Relaxed structures from a DFT study of an adatom of Se on the S face on free-standing monolayer MoSSe (Janus 2H)

They can include metastable forms and reference structures, such as a clean host or a free molecule. Learned potentials proposed many of the starting structures, and made any amorphous part.

A slab (Mo36S36Se37, charge -2), relaxed in r2SCAN+rVV10:
109
Lattice="19.4219 0 0 -9.7109 16.8198 0 0 0 19" pbc="T T F"
Se -8.09 15.888 6.702
Se 0.006 1.847 6.84
Se 3.232 1.849 6.838
Se 6.472 1.867 6.836
Se 9.71 1.868 6.833
Se 12.951 1.868 6.833
Se 16.189 1.868 6.835
Se -1.609 4.669 6.835
Se 1.62 4.656 6.84
Se 4.849 4.668 6.836
Se 8.091 4.672 6.833
Se 11.331 4.673 6.834
Se 14.57 4.672 6.833
Se -3.232 7.478 6.836
Se 0.003 7.474 6.839
Se 3.236 7.474 6.839
Se 6.472 7.478 6.836
Se 9.712 7.478 6.833
Se 12.95 7.478 6.833
Se -4.854 10.288 6.835
Se -1.618 10.282 6.839
Se 1.62 10.279 6.839
Se 4.857 10.282 6.839
Se 8.094 10.289 6.836
Se 11.331 10.281 6.836
Se -6.49 13.097 6.84
Se -3.251 13.091 6.84
Se -0.001 13.082 6.839
Se 3.241 13.082 6.839
Se 6.491 13.091 6.841
Se 9.729 13.097 6.839
Se -4.875 15.89 6.838
Se -1.626 15.882 6.837
Se 1.62 15.882 6.837
Se 4.866 15.882 6.836
Se 8.115 15.892 6.838
Mo 6.484 0.012 8.53
Mo 16.176 0.014 8.53
Mo 1.62 2.792 8.529
Mo 4.871 2.806 8.53
Mo 8.093 2.804 8.524
Mo 11.33 2.802 8.522
Mo 14.568 2.804 8.524
Mo 17.787 2.809 8.53
Mo -3.23 5.609 8.524
Mo 0.006 5.605 8.529
Mo 3.234 5.604 8.529
Mo 6.47 5.608 8.524
Mo 9.71 5.608 8.522
Mo 12.951 5.608 8.522
Mo -4.85 8.415 8.524
Mo -1.615 8.412 8.527
Mo 1.62 8.412 8.529
Mo 4.855 8.411 8.527
Mo 8.09 8.415 8.524
Mo 11.331 8.41 8.524
Mo -3.236 11.218 8.53
Mo 0.002 11.213 8.529
Mo 3.238 11.213 8.529
Mo 6.476 11.218 8.529
Mo 9.719 11.196 8.53
Mo 12.944 11.195 8.53
Mo -4.865 14.023 8.529
Mo -1.622 14.014 8.53
Mo 1.62 14.015 8.528
Mo 4.861 14.015 8.529
Mo 8.105 14.023 8.529
Mo -8.092 14.133 8.527
Mo -9.612 16.762 8.526
Mo -6.566 16.766 8.525
Mo 0 16.816 8.525
Mo 3.24 16.815 8.524
S -0.002 1.845 10.042
S 3.24 1.847 10.043
S 9.712 1.867 10.045
S 12.949 1.867 10.045
S 8.092 4.674 10.045
S 11.331 4.673 10.043
S 14.57 4.674 10.045
S -3.233 7.477 10.049
S 6.473 7.477 10.048
S 9.71 7.477 10.045
S 12.952 7.477 10.045
S -6.496 13.091 10.042
S 9.735 13.091 10.043
S -4.873 15.898 10.044
S 1.62 15.884 10.048
S 8.113 15.9 10.044
S 6.478 1.871 10.052
S 16.182 1.872 10.052
S -1.615 4.673 10.053
S 1.619 4.659 10.053
S 4.854 4.672 10.053
S 0.003 7.475 10.051
S 3.237 7.475 10.051
S -4.853 10.281 10.053
S -1.617 10.281 10.051
S 1.62 10.279 10.052
S 4.857 10.281 10.051
S 8.093 10.282 10.053
S 11.331 10.273 10.052
S -3.248 13.089 10.053
S 0 13.082 10.052
S 3.24 13.082 10.051
S 6.488 13.09 10.052
S -1.619 15.884 10.052
S 4.859 15.884 10.052
S -8.09 15.888 10.154
Se -8.09 15.893 12.298

A slab (Mo36S36Se37, charge -2, net moment 2 μB), relaxed in r2SCAN+rVV10:
109
Lattice="19.4219 0 0 -9.7109 16.8198 0 0 0 19" pbc="T T F"
Se 0.001 1.88 6.859
Se 3.241 1.88 6.859
Se 6.475 1.868 6.867
Se 9.713 1.869 6.864
Se 12.95 1.869 6.864
Se 16.188 1.868 6.867
Se -1.616 4.676 6.867
Se 1.621 4.673 6.87
Se 4.858 4.676 6.867
Se 8.095 4.672 6.864
Se 11.332 4.672 6.864
Se 14.569 4.673 6.864
Se -3.234 7.476 6.866
Se 0.003 7.476 6.868
Se 3.239 7.476 6.868
Se 6.475 7.476 6.866
Se 9.713 7.476 6.864
Se 12.951 7.476 6.864
Se -4.85 10.277 6.867
Se -1.615 10.279 6.868
Se 1.621 10.279 6.869
Se 4.857 10.279 6.868
Se 8.092 10.277 6.867
Se 11.332 10.28 6.867
Se -6.463 13.075 6.859
Se -3.234 13.082 6.87
Se 0.003 13.081 6.868
Se 3.239 13.081 6.868
Se 6.476 13.082 6.87
Se 9.705 13.075 6.859
Se -8.09 15.885 6.9
Se -4.843 15.881 6.859
Se -1.613 15.884 6.867
Se 1.621 15.884 6.866
Se 4.854 15.884 6.867
Se 8.084 15.881 6.859
Mo 3.274 0.02 8.549
Mo 19.389 0.02 8.549
Mo 11.331 13.977 8.55
Mo 9.716 0.001 8.553
Mo 12.948 0.001 8.553
Mo -1.614 2.806 8.553
Mo 1.621 2.8 8.554
Mo 4.856 2.806 8.553
Mo 8.095 2.804 8.551
Mo 11.332 2.803 8.551
Mo 14.568 2.804 8.551
Mo -3.237 5.608 8.553
Mo 0.003 5.608 8.555
Mo 3.239 5.608 8.555
Mo 6.478 5.608 8.553
Mo 9.713 5.607 8.551
Mo 12.951 5.607 8.551
Mo -4.853 8.408 8.553
Mo -1.616 8.41 8.555
Mo 1.621 8.409 8.556
Mo 4.858 8.41 8.554
Mo 8.094 8.407 8.553
Mo 11.332 8.41 8.551
Mo -6.468 11.214 8.553
Mo -3.233 11.213 8.555
Mo 0.002 11.214 8.556
Mo 3.24 11.213 8.556
Mo 6.474 11.213 8.555
Mo 9.71 11.214 8.553
Mo -4.856 14.019 8.554
Mo -1.615 14.016 8.555
Mo 1.621 14.017 8.555
Mo 4.856 14.015 8.555
Mo 8.097 14.019 8.554
Mo -3.234 16.817 8.553
Mo 6.475 16.816 8.553
S -8.09 15.885 10.033
S -0.003 1.872 10.074
S 3.244 1.872 10.074
S 6.477 1.87 10.069
S 9.714 1.87 10.069
S 12.95 1.87 10.069
S 16.186 1.869 10.069
S -1.618 4.674 10.071
S 1.621 4.67 10.072
S 4.86 4.674 10.072
S 8.096 4.672 10.069
S 11.332 4.672 10.068
S 14.568 4.672 10.069
S -3.235 7.475 10.071
S 0.002 7.476 10.073
S 3.24 7.476 10.073
S 6.477 7.475 10.072
S 9.714 7.475 10.069
S 12.949 7.475 10.069
S -4.852 10.276 10.071
S -1.616 10.279 10.073
S 1.621 10.279 10.073
S 4.858 10.278 10.073
S 8.093 10.276 10.071
S 11.332 10.278 10.069
S -6.471 13.076 10.074
S -3.237 13.083 10.072
S 0.003 13.082 10.073
S 3.239 13.082 10.074
S 6.478 13.083 10.072
S 9.712 13.076 10.073
S -4.848 15.888 10.074
S -1.613 15.886 10.071
S 1.621 15.886 10.072
S 4.855 15.886 10.071
S 8.089 15.888 10.074
Se -8.093 15.884 12.141

A slab (Mo36S36Se37, charge +2), relaxed in rev-vdW-DF2:
109
Lattice="19.416 0 0 -9.708 16.8147 0 0 0 19" pbc="T T F"
Se 3.243 1.873 7.001
Se 6.484 1.865 6.977
Se 9.718 1.87 6.971
Se 12.953 1.878 6.988
Se 16.188 1.887 7.025
Se 1.61 4.672 7.028
Se 4.857 4.682 6.977
Se 8.103 4.678 6.968
Se 11.34 4.68 6.986
Se 14.572 4.676 7.024
Se -3.239 7.464 7.033
Se -0.013 7.456 7.027
Se 3.23 7.474 6.99
Se 6.479 7.481 6.971
Se 9.723 7.481 6.986
Se 12.95 7.476 7.013
Se -4.864 10.277 7.032
Se -1.633 10.267 7.018
Se 1.605 10.267 6.992
Se 4.852 10.275 6.974
Se 8.103 10.278 6.987
Se 11.335 10.282 7.023
Se -3.258 13.076 7.026
Se -0.014 13.071 6.992
Se 3.229 13.074 6.973
Se 6.472 13.073 6.976
Se 9.727 13.076 7.024
Se -4.857 15.873 7.027
Se -1.62 15.875 6.99
Se 1.616 15.879 6.975
Se 4.849 15.884 6.977
Se 8.084 15.878 6.98
Se -0.012 1.882 7.071
Se -1.626 4.649 7.069
Se -6.495 13.082 7.068
Se -8.084 15.863 7.07
Mo 3.263 0.043 8.745
Mo 6.484 0.007 8.707
Mo 9.712 0.005 8.686
Mo 12.94 0.001 8.687
Mo 1.669 2.804 8.746
Mo 4.89 2.823 8.694
Mo 8.103 2.809 8.679
Mo 11.325 2.806 8.689
Mo 14.545 2.803 8.729
Mo 3.248 5.612 8.707
Mo 6.484 5.613 8.679
Mo 9.713 5.607 8.688
Mo 12.941 5.605 8.719
Mo -1.622 8.404 8.735
Mo 1.62 8.405 8.71
Mo 4.86 8.409 8.686
Mo 8.093 8.404 8.689
Mo 11.325 8.405 8.718
Mo 14.556 8.404 8.736
Mo -3.241 11.208 8.735
Mo -0.003 11.208 8.708
Mo 3.235 11.208 8.686
Mo 6.471 11.206 8.687
Mo 9.699 11.195 8.729
Mo -1.619 14.015 8.71
Mo 1.616 14.012 8.686
Mo 4.85 14.01 8.681
Mo 8.081 14.01 8.697
Mo 6.466 16.808 8.698
Mo 9.667 16.791 8.71
Mo 17.757 2.786 8.799
Mo 0.005 5.595 8.754
Mo 16.172 5.607 8.758
Mo 12.941 11.202 8.757
Mo -4.86 14.021 8.754
Mo 11.291 13.985 8.799
S 3.318 1.915 10.25
S 6.505 1.887 10.228
S 9.71 1.873 10.22
S 12.916 1.857 10.235
S 4.887 4.69 10.228
S 8.097 4.675 10.216
S 11.313 4.667 10.234
S 3.254 7.484 10.235
S 6.477 7.473 10.22
S 9.698 7.464 10.234
S 1.626 10.28 10.235
S 4.853 10.275 10.22
S 8.066 10.257 10.235
S 0.008 13.083 10.235
S 3.235 13.078 10.217
S 6.457 13.071 10.223
S -1.6 15.891 10.235
S 1.617 15.88 10.22
S 4.84 15.871 10.223
S 8.055 15.86 10.234
S 0.093 1.843 10.282
S 16.125 1.841 10.269
S -1.63 4.684 10.29
S 1.655 4.691 10.269
S 14.536 4.667 10.271
S -3.243 7.483 10.277
S 0.01 7.483 10.266
S 12.932 7.466 10.26
S -4.849 10.265 10.276
S -1.61 10.281 10.26
S 11.31 10.255 10.271
S 9.657 13.044 10.269
S -6.467 13.061 10.289
S -3.223 13.082 10.266
S -4.818 15.902 10.269
S -8.063 15.972 10.282
Se 0.854 0.493 12.032

A slab (Mo36S36Se37, charge +1, net moment 1 μB), relaxed in rev-vdW-DF2:
109
Lattice="19.416 0 0 -9.708 16.8147 0 0 0 19" pbc="T T F"
Se 0.007 1.876 6.837
Se 3.238 1.868 6.847
Se 6.473 1.868 6.843
Se 9.706 1.868 6.843
Se 12.94 1.868 6.844
Se 16.174 1.88 6.833
Se -1.617 4.67 6.849
Se 1.621 4.674 6.844
Se 4.855 4.67 6.842
Se 8.089 4.669 6.84
Se 11.324 4.671 6.841
Se 14.559 4.675 6.843
Se -3.236 7.475 6.845
Se 0.001 7.474 6.846
Se 3.236 7.473 6.844
Se 6.471 7.471 6.842
Se 9.708 7.47 6.841
Se 12.944 7.473 6.842
Se -4.853 10.277 6.846
Se -1.618 10.276 6.848
Se 1.618 10.277 6.848
Se 4.852 10.272 6.846
Se 8.089 10.271 6.839
Se 11.328 10.272 6.844
Se -3.236 13.08 6.849
Se 0.001 13.079 6.85
Se 6.462 13.069 6.839
Se 9.719 13.067 6.834
Se -8.083 15.883 6.843
Se -4.85 15.881 6.846
Se -1.618 15.879 6.846
Se 1.614 15.881 6.847
Se 4.845 15.88 6.844
Se -6.471 13.08 6.85
Se 3.235 13.079 6.852
Se 8.091 15.882 6.881
Mo 6.474 5.604 8.55
Mo 9.705 5.603 8.549
Mo 8.09 8.405 8.549
Mo 9.705 11.205 8.55
Mo 8.095 13.965 8.546
Mo 0.031 0.027 8.555
Mo 6.474 0.002 8.554
Mo 9.706 0.001 8.554
Mo 12.939 0 8.555
Mo 16.149 0.033 8.551
Mo 1.617 2.807 8.553
Mo 4.856 2.804 8.552
Mo 8.09 2.804 8.551
Mo 11.324 2.804 8.551
Mo 14.56 2.804 8.551
Mo 17.798 2.79 8.551
Mo -3.238 5.606 8.552
Mo 0.003 5.605 8.553
Mo 3.239 5.605 8.552
Mo 12.941 5.605 8.55
Mo -1.618 8.406 8.554
Mo 1.62 8.407 8.554
Mo 4.854 8.405 8.552
Mo 11.325 8.405 8.551
Mo 14.559 8.406 8.552
Mo -6.472 11.208 8.554
Mo -3.236 11.211 8.556
Mo 0 11.21 8.557
Mo 3.237 11.209 8.557
Mo 6.474 11.204 8.552
Mo -4.855 14.016 8.556
Mo -1.618 14.013 8.557
Mo 1.619 14.015 8.558
Mo 4.858 14.015 8.559
Mo 11.319 14.016 8.555
Mo -6.467 16.811 8.555
S 8.076 15.853 10.036
S 0.008 1.878 10.093
S 3.239 1.871 10.086
S 6.473 1.871 10.087
S 9.707 1.871 10.087
S 12.939 1.872 10.087
S 16.171 1.879 10.092
S -1.619 4.664 10.084
S 1.621 4.675 10.088
S 4.857 4.671 10.086
S 8.09 4.67 10.086
S 11.323 4.672 10.085
S 14.559 4.674 10.085
S -3.237 7.473 10.088
S 0.001 7.472 10.089
S 3.238 7.471 10.088
S 6.473 7.471 10.085
S 9.707 7.47 10.084
S 12.942 7.471 10.086
S -4.854 10.275 10.089
S -1.619 10.273 10.09
S 1.619 10.275 10.09
S 4.857 10.271 10.088
S 8.09 10.267 10.088
S 11.324 10.272 10.085
S -6.476 13.078 10.089
S -3.237 13.079 10.091
S 0.001 13.079 10.092
S 3.237 13.078 10.093
S 6.47 13.067 10.092
S 9.711 13.065 10.091
S -8.082 15.885 10.093
S -4.848 15.883 10.091
S -1.618 15.882 10.09
S 1.613 15.885 10.091
S 4.846 15.886 10.093
Se 8.066 15.829 12.167

A slab (Mo36S36Se37), relaxed in rev-vdW-DF2:
109
Lattice="19.416 0 0 -9.708 16.8147 0 0 0 19" pbc="T T F"
Se 0.003 1.883 6.84
Se 16.177 1.883 6.84
Se 6.461 13.068 6.84
Se 9.719 13.068 6.84
Se -8.076 15.876 6.84
Se 4.839 15.876 6.84
Se 3.236 1.869 6.857
Se 6.473 1.868 6.86
Se 9.707 1.868 6.86
Se 12.943 1.868 6.857
Se -1.618 4.675 6.86
Se 1.619 4.676 6.858
Se 4.854 4.671 6.86
Se 8.09 4.671 6.861
Se 11.326 4.671 6.86
Se 14.561 4.676 6.858
Se -3.235 7.475 6.863
Se 0 7.475 6.863
Se 3.235 7.474 6.862
Se 6.472 7.473 6.86
Se 9.708 7.473 6.86
Se 12.945 7.474 6.862
Se -4.852 10.275 6.863
Se -1.618 10.276 6.865
Se 1.616 10.275 6.863
Se 4.85 10.272 6.858
Se 8.09 10.275 6.857
Se 11.33 10.272 6.858
Se -6.469 13.076 6.86
Se -3.235 13.077 6.863
Se -0.001 13.077 6.863
Se 3.232 13.076 6.86
Se -4.848 15.879 6.858
Se -1.618 15.88 6.862
Se 1.612 15.879 6.858
Se 8.09 15.881 6.866
Mo 0.03 0.017 8.542
Mo 16.15 0.017 8.542
Mo 8.09 13.978 8.542
Mo 6.472 0.001 8.568
Mo 9.708 0.001 8.568
Mo 1.615 2.806 8.56
Mo 4.854 2.802 8.566
Mo 8.09 2.803 8.567
Mo 11.326 2.802 8.566
Mo 14.565 2.806 8.561
Mo 17.798 2.797 8.558
Mo -3.237 5.605 8.568
Mo 0.001 5.605 8.568
Mo 3.237 5.605 8.568
Mo 6.472 5.605 8.567
Mo 9.708 5.605 8.568
Mo 12.943 5.605 8.568
Mo -4.854 8.407 8.57
Mo -1.618 8.407 8.571
Mo 1.618 8.407 8.57
Mo 4.855 8.407 8.568
Mo 8.09 8.408 8.566
Mo 11.326 8.407 8.568
Mo -6.472 11.209 8.568
Mo -3.236 11.21 8.571
Mo 0 11.21 8.571
Mo 3.236 11.208 8.568
Mo 6.468 11.211 8.561
Mo 9.713 11.211 8.561
Mo -4.853 14.013 8.568
Mo -1.618 14.012 8.57
Mo 1.617 14.013 8.568
Mo 4.859 14.015 8.558
Mo 11.321 14.015 8.558
Mo -6.471 16.81 8.56
Mo 3.235 16.81 8.561
S 8.09 15.881 10.047
S 0.002 1.864 10.092
S 3.233 1.867 10.095
S 6.471 1.869 10.101
S 9.709 1.869 10.101
S 12.947 1.867 10.095
S 16.177 1.864 10.092
S -1.618 4.664 10.097
S 1.619 4.669 10.1
S 4.854 4.67 10.101
S 8.09 4.671 10.102
S 11.326 4.67 10.101
S 14.561 4.669 10.1
S -3.236 7.472 10.104
S 0.001 7.472 10.104
S 3.237 7.472 10.102
S 6.473 7.474 10.101
S 9.707 7.474 10.101
S 12.943 7.472 10.103
S -4.855 10.276 10.104
S -1.618 10.276 10.105
S 1.619 10.276 10.104
S 4.855 10.276 10.1
S 8.09 10.279 10.095
S 11.325 10.276 10.1
S -6.478 13.082 10.097
S -3.237 13.079 10.104
S 0.001 13.079 10.104
S 3.242 13.082 10.097
S 6.477 13.079 10.092
S 9.703 13.079 10.092
S -8.093 15.885 10.092
S -4.855 15.882 10.1
S -1.618 15.882 10.103
S 1.619 15.882 10.1
S 4.857 15.885 10.092
Se 8.089 15.88 12.16
